Relaxed structures: Im-3m Ta(110) on I-42m Zr3GeO8(101)

12 cells of Ta(110) on 3 of Zr3GeO8(101), with [001] along [11-1]; the film is strained by −0.8% and −4.6% in the plane and +3.2% along its normal. The learned potential PET-MAD placed the film on the substrate, for up to three pairs of terminations. DFT then relaxed up to 6 Å on each side of the interface, with the rest of the substrate held and the rest of the film rigid, and the same atoms of each slab alone.

The interface (Ge12O96Ta60Zr36), relaxed in r2SCAN+rVV10:
204
Lattice="-2.5044 5.7962 0 -12.5221 -5.7962 0 0 0 43.2" pbc="T T F"
O -11.461 -3.133 7.011
O -8.957 2.664 7.011
O -3.948 2.664 7.011
Ge -10.463 -2.103 7.949
Ge -5.454 -2.103 7.949
Ge -2.949 3.693 7.949
O -10.941 -0.425 8.134
O -5.932 -0.425 8.134
O -0.923 -0.425 8.134
O -13.436 0.328 8.217
O -8.428 0.328 8.217
O -3.419 0.328 8.217
Zr -12.431 -4.327 8.551
O -13.862 -2.368 8.571
O -8.853 -2.368 8.571
Zr -9.926 1.469 8.551
Zr -4.917 1.469 8.551
O -6.348 3.428 8.571
O -11.407 -2.605 9.52
O -6.398 -2.605 9.52
O -3.894 3.191 9.52
Zr -12.541 -0.625 9.68
Zr -7.533 -0.625 9.68
Zr -2.524 -0.625 9.68
O -11.505 1.213 9.977
O -6.496 1.213 9.977
O -1.487 1.213 9.977
O -11.475 -4.995 10.653
O -8.97 0.801 10.653
O -3.962 0.801 10.653
Zr -9.96 -3.103 10.95
Zr -7.456 2.693 10.95
Zr -2.447 2.693 10.95
O -13.468 -1.792 11.295
O -8.459 -1.792 11.295
O -5.955 4.005 11.295
O -11.072 -0.944 11.495
O -6.064 -0.944 11.495
O -3.559 4.852 11.495
Ge -12.535 -5.424 12.013
Ge -10.031 0.372 12.013
Ge -5.022 0.372 12.013
O -11.087 1.692 12.578
O -6.078 1.692 12.578
O -1.069 1.692 12.578
O -11.003 -3.256 12.671
O -8.499 2.541 12.671
O -3.49 2.541 12.671
Zr -12.522 -1.971 13.148
Zr -7.513 -1.971 13.148
Zr -5.009 3.825 13.148
O -13.957 0.002 13.388
O -8.949 0.002 13.388
O -3.94 0.002 13.388
O -11.537 -0.457 14.107
O -6.528 -0.457 14.107
O -1.519 -0.457 14.107
Zr -10.018 -4.329 14.278
Zr -7.513 1.468 14.278
Zr -2.504 1.468 14.278
O -9.032 -2.404 14.448
O -6.528 3.392 14.448
O -1.519 3.392 14.448
O -11.453 -2.863 15.167
O -6.444 -2.863 15.167
O -3.94 2.933 15.167
Zr -10.018 -0.889 15.407
Zr -5.009 -0.889 15.407
Zr -2.504 4.907 15.407
O -13.508 0.395 15.884
O -8.499 0.395 15.884
O -3.49 0.395 15.884
O -11.087 1.243 15.977
O -6.078 1.243 15.977
O -1.069 1.243 15.977
Ge -12.522 -3.246 16.536
Ge -7.513 -3.246 16.536
Ge -5.009 2.55 16.536
O -13.591 -1.94 17.095
O -8.582 -1.94 17.095
O -6.078 3.857 17.095
O -11.003 -1.091 17.188
O -5.994 -1.091 17.188
O -3.49 4.705 17.188
Zr -12.522 0.193 17.665
Zr -7.513 0.193 17.665
Zr -2.504 0.193 17.665
O -11.453 -3.629 17.905
O -8.949 2.167 17.905
O -3.94 2.167 17.905
O -9.032 -4.089 18.624
O -6.528 1.707 18.624
O -1.519 1.707 18.624
Zr -10.018 -2.164 18.795
Zr -5.009 -2.164 18.795
Zr -2.504 3.632 18.795
O -14.041 -0.24 18.965
O -9.032 -0.24 18.965
O -4.023 -0.24 18.965
O -11.455 -0.71 19.691
O -6.429 -0.7 19.726
O -1.419 -0.646 19.682
Zr -12.524 -4.529 19.924
Zr -9.999 1.261 19.956
Zr -5.014 1.279 19.966
O -11.016 -3.229 20.401
O -8.471 2.532 20.419
O -3.54 2.642 20.392
O -8.558 -2.466 20.483
O -13.611 -2.384 20.501
O -6.096 3.472 20.518
Ge -12.547 -1.071 21.033
Ge -7.536 -1.131 21.041
Ge -2.555 -0.97 20.999
O -8.724 0.059 21.525
O -3.553 0.386 21.489
O -13.62 0.225 21.567
O -11.026 1.023 21.735
O -6.063 1.157 21.782
O -0.951 1.159 21.765
Zr -10.026 -3.523 22.145
Zr -2.553 2.357 22.158
Zr -7.487 2.582 22.234
O -11.52 -1.529 22.435
O -6.524 -1.516 22.448
O -4.007 4.393 22.382
O -4.142 -1.536 23.136
O -14.2 -1.839 23.208
O -9.11 -2.047 23.273
Zr -9.989 -0.103 23.287
Zr -0.07 0.057 23.39
O -8.862 1.735 23.403
Zr -5.295 0.189 23.534
O -11.305 -4.078 23.604
O -3.933 1.858 23.57
Zr -5.025 3.515 24.135
Zr -12.556 -2.53 24.18
O -1.277 1.575 24.282
O -6.418 1.981 24.317
Zr -7.472 -2.636 24.359
O -11.154 1.185 24.371
O -6.766 -0.579 24.872
O -3.776 4.957 25.073
O -11.023 -1.406 25.214
Ta -10.955 0.533 26.307
Ta -1.32 1.408 26.342
Ta -6.656 2.291 26.386
Ta -8.126 -0.143 26.547
Ta -5.44 -0.756 26.608
Ta -2.542 4.24 26.631
Ta -9.699 -2.38 26.655
Ta -2.763 -1.085 26.742
Ta -11.155 -4.847 26.825
Ta -3.988 1.709 26.765
Ta -12.423 -1.927 26.858
Ta -6.832 -3.141 27.045
Ta -9.018 -3.933 29.022
Ta -10.28 -1.052 29.023
Ta -0.665 -0.107 28.992
Ta -6.053 0.826 28.971
Ta -1.923 2.797 29.035
Ta -11.725 -3.448 29.105
Ta -4.809 -2.073 29.055
Ta -7.556 -1.52 29.08
Ta -13.008 -0.541 29.114
Ta -3.374 0.348 29.076
Ta -8.768 1.279 29.136
Ta -4.605 3.244 29.072
Ta -11.091 -4.936 31.472
Ta -6.917 -3.004 31.472
Ta -9.63 -2.521 31.472
Ta -12.343 -2.038 31.472
Ta -2.743 -1.072 31.472
Ta -5.456 -0.589 31.472
Ta -8.169 -0.106 31.472
Ta -10.882 0.377 31.472
Ta -1.282 1.343 31.472
Ta -3.995 1.827 31.472
Ta -6.708 2.31 31.472
Ta -2.534 4.242 31.472
Ta -9.002 -3.969 33.894
Ta -11.715 -3.486 33.894
Ta -4.827 -2.037 33.894
Ta -7.541 -1.554 33.894
Ta -10.254 -1.071 33.894
Ta -12.967 -0.588 33.894
Ta -0.653 -0.105 33.894
Ta -3.366 0.378 33.894
Ta -6.08 0.861 33.894
Ta -8.793 1.344 33.894
Ta -1.906 2.793 33.894
Ta -4.619 3.276 33.894
Ta -11.085 -4.934 36.185
Ta -6.911 -3.002 36.185
Ta -9.624 -2.519 36.185
Ta -12.337 -2.036 36.185
Ta -2.737 -1.07 36.185
Ta -5.45 -0.587 36.185
Ta -8.163 -0.104 36.185
Ta -10.876 0.379 36.185
Ta -1.276 1.345 36.185
Ta -3.989 1.829 36.185
Ta -6.702 2.311 36.185
Ta -2.528 4.244 36.185

The strained slab of Im-3m Ta(110) alone (Ta60), relaxed in r2SCAN+rVV10:
60
Lattice="-2.5044 5.7962 0 -12.5221 -5.7962 0 0 0 23.04" pbc="T T F"
Ta -11.059 -5.026 6.803
Ta -6.885 -3.094 6.803
Ta -9.598 -2.611 6.803
Ta -12.311 -2.128 6.803
Ta -2.711 -1.162 6.803
Ta -5.425 -0.679 6.803
Ta -8.137 -0.196 6.803
Ta -10.851 0.287 6.803
Ta -1.251 1.253 6.803
Ta -3.963 1.737 6.803
Ta -6.677 2.219 6.803
Ta -2.503 4.151 6.803
Ta -8.972 -4.059 9.126
Ta -11.685 -3.576 9.126
Ta -4.798 -2.127 9.126
Ta -7.511 -1.644 9.126
Ta -10.224 -1.161 9.126
Ta -12.937 -0.678 9.126
Ta -0.624 -0.195 9.126
Ta -3.337 0.288 9.126
Ta -6.05 0.771 9.126
Ta -8.763 1.254 9.126
Ta -1.876 2.703 9.126
Ta -4.589 3.186 9.126
Ta -11.059 -5.025 11.521
Ta -6.885 -3.093 11.521
Ta -9.598 -2.61 11.521
Ta -12.311 -2.127 11.521
Ta -2.711 -1.161 11.521
Ta -5.424 -0.678 11.521
Ta -8.137 -0.195 11.521
Ta -10.85 0.288 11.521
Ta -1.25 1.254 11.521
Ta -3.963 1.737 11.521
Ta -6.676 2.22 11.521
Ta -2.502 4.152 11.521
Ta -8.97 -4.059 13.943
Ta -11.683 -3.576 13.943
Ta -4.795 -2.127 13.943
Ta -7.509 -1.644 13.943
Ta -10.222 -1.161 13.943
Ta -12.935 -0.678 13.943
Ta -0.622 -0.195 13.943
Ta -3.335 0.288 13.943
Ta -6.048 0.771 13.943
Ta -8.761 1.254 13.943
Ta -1.874 2.704 13.943
Ta -4.587 3.187 13.943
Ta -11.053 -5.024 16.234
Ta -6.879 -3.091 16.234
Ta -9.592 -2.608 16.234
Ta -12.305 -2.125 16.234
Ta -2.705 -1.159 16.234
Ta -5.418 -0.676 16.234
Ta -8.131 -0.193 16.234
Ta -10.844 0.29 16.234
Ta -1.244 1.256 16.234
Ta -3.957 1.739 16.234
Ta -6.67 2.222 16.234
Ta -2.496 4.154 16.234

The interface (Ge12O96Ta60Zr36), relaxed in r2SCAN+rVV10:
204
Lattice="-2.5044 5.7962 0 -12.5221 -5.7962 0 0 0 43.2" pbc="T T F"
O -14.022 -0.869 7.137
O -9.013 -0.869 7.137
O -4.004 -0.869 7.137
Zr -12.691 0.657 7.724
Zr -7.682 0.657 7.724
Zr -2.673 0.657 7.724
O -10.977 1.69 7.694
O -5.968 1.69 7.694
O -0.959 1.69 7.694
O -10.918 -3.159 7.908
O -8.414 2.637 7.908
O -3.405 2.637 7.908
Ge -10.004 -1.688 8.341
Ge -4.996 -1.688 8.341
Ge -2.491 4.108 8.341
O -11.368 -0.617 8.854
O -6.359 -0.617 8.854
O -1.35 -0.617 8.854
O -13.651 0.505 9.411
O -8.642 0.505 9.411
O -3.633 0.505 9.411
Zr -12.635 -3.873 9.475
Zr -10.13 1.923 9.475
Zr -5.121 1.923 9.475
O -13.947 -2.076 9.745
O -8.938 -2.076 9.745
O -6.434 3.72 9.745
O -11.533 -2.57 10.634
O -6.524 -2.57 10.634
O -4.02 3.226 10.634
Zr -12.533 -0.675 10.856
Zr -7.524 -0.675 10.856
Zr -2.515 -0.675 10.856
O -11.466 1.243 10.878
O -6.457 1.243 10.878
O -1.448 1.243 10.878
O -11.297 -5.012 11.865
Zr -10.052 -3.097 11.943
O -8.793 0.784 11.865
O -3.784 0.784 11.865
Zr -7.547 2.7 11.943
Zr -2.538 2.7 11.943
O -13.508 -1.77 12.42
O -8.499 -1.77 12.42
O -5.994 4.027 12.42
O -11.087 -0.921 12.512
O -6.078 -0.921 12.512
O -3.573 4.875 12.512
Ge -12.522 -5.411 13.072
Ge -10.018 0.386 13.072
Ge -5.009 0.386 13.072
O -11.087 1.692 13.631
O -6.078 1.692 13.631
O -1.069 1.692 13.631
O -11.003 -3.256 13.723
O -8.499 2.541 13.723
O -3.49 2.541 13.723
Zr -12.522 -1.971 14.201
Zr -7.513 -1.971 14.201
Zr -5.009 3.825 14.201
O -13.957 0.002 14.441
O -8.949 0.002 14.441
O -3.94 0.002 14.441
O -11.537 -0.457 15.16
O -6.528 -0.457 15.16
O -1.519 -0.457 15.16
Zr -10.018 -4.329 15.33
Zr -7.513 1.468 15.33
Zr -2.504 1.468 15.33
O -9.032 -2.404 15.501
O -6.528 3.392 15.501
O -1.519 3.392 15.501
O -11.453 -2.863 16.22
O -6.444 -2.863 16.22
O -3.94 2.933 16.22
Zr -10.018 -0.889 16.459
Zr -5.009 -0.889 16.459
Zr -2.504 4.907 16.459
O -13.508 0.395 16.937
O -8.499 0.395 16.937
O -3.49 0.395 16.937
O -11.087 1.243 17.03
O -6.078 1.243 17.03
O -1.069 1.243 17.03
Ge -12.522 -3.246 17.589
Ge -7.513 -3.246 17.589
Ge -5.009 2.55 17.589
O -13.591 -1.94 18.148
O -8.582 -1.94 18.148
O -6.078 3.857 18.148
O -11.003 -1.091 18.241
O -5.994 -1.091 18.241
O -3.49 4.705 18.241
Zr -12.522 0.193 18.718
Zr -7.513 0.193 18.718
Zr -2.504 0.193 18.718
O -11.453 -3.629 18.958
O -8.949 2.167 18.958
O -3.94 2.167 18.958
O -6.527 1.727 19.649
O -9.021 -4.096 19.683
O -1.503 1.706 19.659
Zr -5.005 -2.158 19.848
Zr -2.485 3.626 19.849
Zr -10 -2.179 19.875
O -14.022 -0.252 20.03
O -9.011 -0.237 20.032
O -4.019 -0.228 20.01
O -11.413 -0.734 20.73
O -6.41 -0.658 20.725
O -3.912 5.079 20.733
Zr -5.025 1.303 20.928
Zr -12.519 -4.522 20.955
Zr -10.012 1.297 20.986
O -3.454 2.49 21.427
O -10.975 -3.341 21.498
O -8.487 2.549 21.458
O -6.083 3.436 21.533
O -13.564 -2.426 21.565
O -8.579 -2.362 21.575
Ge -12.386 -1.23 22.111
Ge -7.477 -1.09 22.062
Ge -4.946 4.641 22.099
O -13.379 0.114 22.725
O -8.493 0.22 22.676
O -3.445 0.203 22.662
O -0.915 1.035 22.785
O -10.962 1.157 22.793
O -5.958 1.223 22.772
Zr -2.55 2.213 23.281
Zr -7.582 2.419 23.349
O -11.206 -1.618 23.371
O -6.387 -1.501 23.389
O -3.84 4.108 23.379
Zr -10.112 -3.599 23.455
Zr -5.025 -0.061 24.109
Zr -2.427 5.459 24.079
Zr -9.998 -0.09 24.206
O -13.954 -2.233 24.325
O -6.546 3.885 24.336
O -9.058 1.879 24.753
O -11.489 -4.254 24.893
O -9.334 -2.334 25.015
O -3.75 1.659 24.965
Ta -13.601 -2.446 26.32
Ta -8.082 -3.637 26.4
Ta -3.939 -1.808 26.374
Ta -10.881 -3.058 26.531
Ta -7.91 1.487 26.503
Ta -2.494 0.742 26.553
Ta -3.756 3.731 26.637
Ta -12.344 -5.403 26.695
Ta -6.52 -1.184 26.702
Ta -11.973 -0.163 26.671
Ta -5.201 1.208 26.671
Ta -9.298 -0.879 26.761
Ta -12.925 -4.027 28.942
Ta -3.087 2.208 28.937
Ta -10.195 -4.545 28.957
Ta -5.978 -2.69 28.961
Ta -8.703 -2.204 28.98
Ta -11.445 -1.637 28.997
Ta -14.178 -1.171 28.973
Ta -1.847 -0.691 28.978
Ta -4.545 -0.267 28.966
Ta -7.238 0.218 29.008
Ta -9.969 0.752 28.982
Ta -5.79 2.638 28.966
Ta -12.265 -5.538 31.38
Ta -8.091 -3.606 31.38
Ta -10.804 -3.123 31.38
Ta -13.517 -2.64 31.38
Ta -3.917 -1.674 31.38
Ta -6.63 -1.191 31.38
Ta -9.343 -0.708 31.38
Ta -12.056 -0.225 31.38
Ta -2.456 0.741 31.38
Ta -5.169 1.224 31.38
Ta -7.882 1.707 31.38
Ta -3.708 3.639 31.38
Ta -10.176 -4.572 33.802
Ta -12.889 -4.089 33.802
Ta -6.001 -2.64 33.802
Ta -8.715 -2.157 33.802
Ta -11.428 -1.674 33.802
Ta -14.141 -1.191 33.802
Ta -1.827 -0.708 33.802
Ta -4.54 -0.225 33.802
Ta -7.254 0.258 33.802
Ta -9.967 0.741 33.802
Ta -3.08 2.19 33.802
Ta -5.793 2.674 33.802
Ta -12.259 -5.537 36.093
Ta -8.085 -3.604 36.093
Ta -10.798 -3.121 36.093
Ta -13.511 -2.638 36.093
Ta -3.911 -1.672 36.093
Ta -6.624 -1.189 36.093
Ta -9.337 -0.706 36.093
Ta -12.05 -0.223 36.093
Ta -2.45 0.743 36.093
Ta -5.163 1.226 36.093
Ta -7.876 1.709 36.093
Ta -3.702 3.641 36.093

The interface (Ge12O96Ta60Zr36), relaxed in r2SCAN+rVV10:
204
Lattice="-2.5044 5.7962 0 -12.5221 -5.7962 0 0 0 43.2" pbc="T T F"
O -11.058 -4.272 7.148
O -8.553 1.524 7.148
O -3.545 1.524 7.148
O -11.574 -0.954 7.482
O -6.565 -0.954 7.482
O -4.061 4.842 7.482
Zr -12.232 -2.787 7.812
Zr -7.223 -2.787 7.812
Zr -4.718 3.009 7.812
O -13.842 -1.387 8.485
O -8.833 -1.387 8.485
O -3.824 -1.387 8.485
Zr -12.566 0.457 8.515
Zr -7.557 0.457 8.515
Zr -2.548 0.457 8.515
O -10.952 1.756 8.978
O -5.943 1.756 8.978
O -0.935 1.756 8.978
O -11.088 -2.951 9.439
O -8.583 2.845 9.439
O -3.574 2.845 9.439
Ge -9.916 -1.658 9.839
Ge -4.907 -1.658 9.839
Ge -2.403 4.138 9.839
O -11.044 -0.433 10.395
O -6.035 -0.433 10.395
O -1.027 -0.433 10.395
O -13.5 0.383 10.405
O -8.491 0.383 10.405
O -3.483 0.383 10.405
Zr -12.533 -4.151 10.917
Zr -10.029 1.646 10.917
Zr -5.02 1.646 10.917
O -13.91 -2.191 11.169
O -8.901 -2.191 11.169
O -6.397 3.605 11.169
O -11.559 -2.633 11.946
O -6.55 -2.633 11.946
O -4.046 3.163 11.946
Zr -12.507 -0.692 12.073
Zr -7.498 -0.692 12.073
Zr -2.49 -0.692 12.073
O -11.539 1.228 12.225
O -6.53 1.228 12.225
O -1.521 1.228 12.225
O -11.453 -5.027 12.95
O -8.949 0.769 12.95
O -3.94 0.769 12.95
Zr -10.018 -3.054 13.189
Zr -7.513 2.743 13.189
Zr -2.504 2.743 13.189
O -13.508 -1.77 13.667
O -8.499 -1.77 13.667
O -5.994 4.027 13.667
O -11.087 -0.921 13.759
O -6.078 -0.921 13.759
O -3.573 4.875 13.759
Ge -12.522 -5.411 14.319
Ge -10.018 0.386 14.319
Ge -5.009 0.386 14.319
O -11.087 1.692 14.878
O -6.078 1.692 14.878
O -1.069 1.692 14.878
O -11.003 -3.256 14.97
O -8.499 2.541 14.97
O -3.49 2.541 14.97
Zr -12.522 -1.971 15.448
Zr -7.513 -1.971 15.448
Zr -5.009 3.825 15.448
O -13.957 0.002 15.687
O -8.949 0.002 15.687
O -3.94 0.002 15.687
O -11.537 -0.457 16.406
O -6.528 -0.457 16.406
O -1.519 -0.457 16.406
Zr -10.018 -4.329 16.577
Zr -7.513 1.468 16.577
Zr -2.504 1.468 16.577
O -9.032 -2.404 16.748
O -6.528 3.392 16.748
O -1.519 3.392 16.748
O -11.453 -2.863 17.467
O -6.444 -2.863 17.467
O -3.94 2.933 17.467
Zr -10.018 -0.889 17.706
Zr -5.009 -0.889 17.706
Zr -2.504 4.907 17.706
O -13.508 0.395 18.184
O -8.499 0.395 18.184
O -3.49 0.395 18.184
O -11.087 1.243 18.276
O -6.078 1.243 18.276
O -1.069 1.243 18.276
Ge -12.522 -3.246 18.836
Ge -7.513 -3.246 18.836
Ge -5.009 2.55 18.836
O -8.585 -1.951 19.386
O -13.579 -1.94 19.399
O -6.047 3.88 19.392
O -5.979 -1.066 19.512
O -3.442 4.763 19.541
O -10.998 -1.065 19.56
Zr -12.534 0.226 19.939
Zr -7.5 0.243 19.967
Zr -2.531 0.214 19.97
O -3.873 2.162 20.134
O -11.419 -3.664 20.153
O -8.918 2.153 20.163
O -8.986 -4.13 20.941
O -6.487 1.747 20.925
O -1.478 1.695 20.944
Zr -9.989 -2.174 21.107
Zr -4.994 -2.125 21.092
Zr -2.466 3.61 21.115
O -8.968 -0.251 21.28
O -13.868 -0.278 21.394
O -3.97 -0.239 21.354
O -6.405 -0.591 22.062
O -3.804 5.052 22.086
Zr -12.471 -4.564 22.199
Zr -9.951 1.275 22.238
Zr -5.067 1.235 22.331
O -11.162 -0.727 22.386
O -10.962 -3.311 22.593
O -3.46 2.425 22.618
O -8.53 2.674 22.589
O -8.537 -2.365 22.802
O -6.029 3.365 22.828
O -13.587 -2.365 22.924
Ge -7.53 -1.015 23.376
Ge -4.798 4.487 23.424
Ge -12.325 -1.284 23.607
O -8.483 0.395 23.924
O -12.908 -4.735 24.152
O -3.142 0.035 24.192
Zr -9.702 -3.488 24.272
O -5.682 1.144 24.338
Zr -2.259 2.049 24.325
Zr -7.384 2.328 24.296
O -12.724 0.172 24.625
O -6.542 -1.524 24.745
O -3.848 3.75 24.739
O -11.652 -2.317 24.969
O -10.379 1.702 25.091
Ta -12.011 -4.394 26.25
Ta -6.135 0.03 26.301
Ta -8.961 0.492 26.3
Ta -3.489 -0.353 26.357
Ta -4.762 2.432 26.392
Ta -7.618 -2.459 26.463
Ta -3.286 4.769 26.537
Ta -10.278 -1.926 26.649
Ta -13.118 -1.525 26.57
Ta -11.69 0.887 26.668
Ta -7.383 2.976 26.876
Ta -2.066 1.956 26.985
Ta -12.437 -2.897 28.939
Ta -8.283 -0.948 28.861
Ta -10.985 -0.474 28.946
Ta -13.695 0.025 28.887
Ta -4.119 0.979 28.909
Ta -6.803 1.417 28.947
Ta -9.527 1.931 28.913
Ta -5.382 3.879 28.909
Ta -9.706 -3.372 28.979
Ta -5.597 -1.39 28.967
Ta -1.379 0.448 29.017
Ta -2.654 3.444 29.032
Ta -11.824 -4.33 31.353
Ta -7.65 -2.398 31.353
Ta -10.363 -1.915 31.353
Ta -13.076 -1.432 31.353
Ta -3.476 -0.466 31.353
Ta -6.189 0.017 31.353
Ta -8.902 0.5 31.353
Ta -11.615 0.983 31.353
Ta -2.015 1.949 31.353
Ta -4.728 2.432 31.353
Ta -7.441 2.915 31.353
Ta -3.267 4.847 31.353
Ta -9.735 -3.363 33.775
Ta -12.448 -2.88 33.775
Ta -5.561 -1.431 33.775
Ta -8.274 -0.948 33.775
Ta -10.987 -0.465 33.775
Ta -13.7 0.018 33.775
Ta -1.387 0.501 33.775
Ta -4.1 0.984 33.775
Ta -6.813 1.467 33.775
Ta -9.526 1.95 33.775
Ta -2.639 3.399 33.775
Ta -5.352 3.882 33.775
Ta -11.818 -4.328 36.067
Ta -7.644 -2.396 36.067
Ta -10.357 -1.913 36.067
Ta -13.07 -1.43 36.067
Ta -3.47 -0.464 36.067
Ta -6.183 0.019 36.067
Ta -8.896 0.502 36.067
Ta -11.609 0.985 36.067
Ta -2.009 1.951 36.067
Ta -4.722 2.434 36.067
Ta -7.435 2.917 36.067
Ta -3.261 4.849 36.067
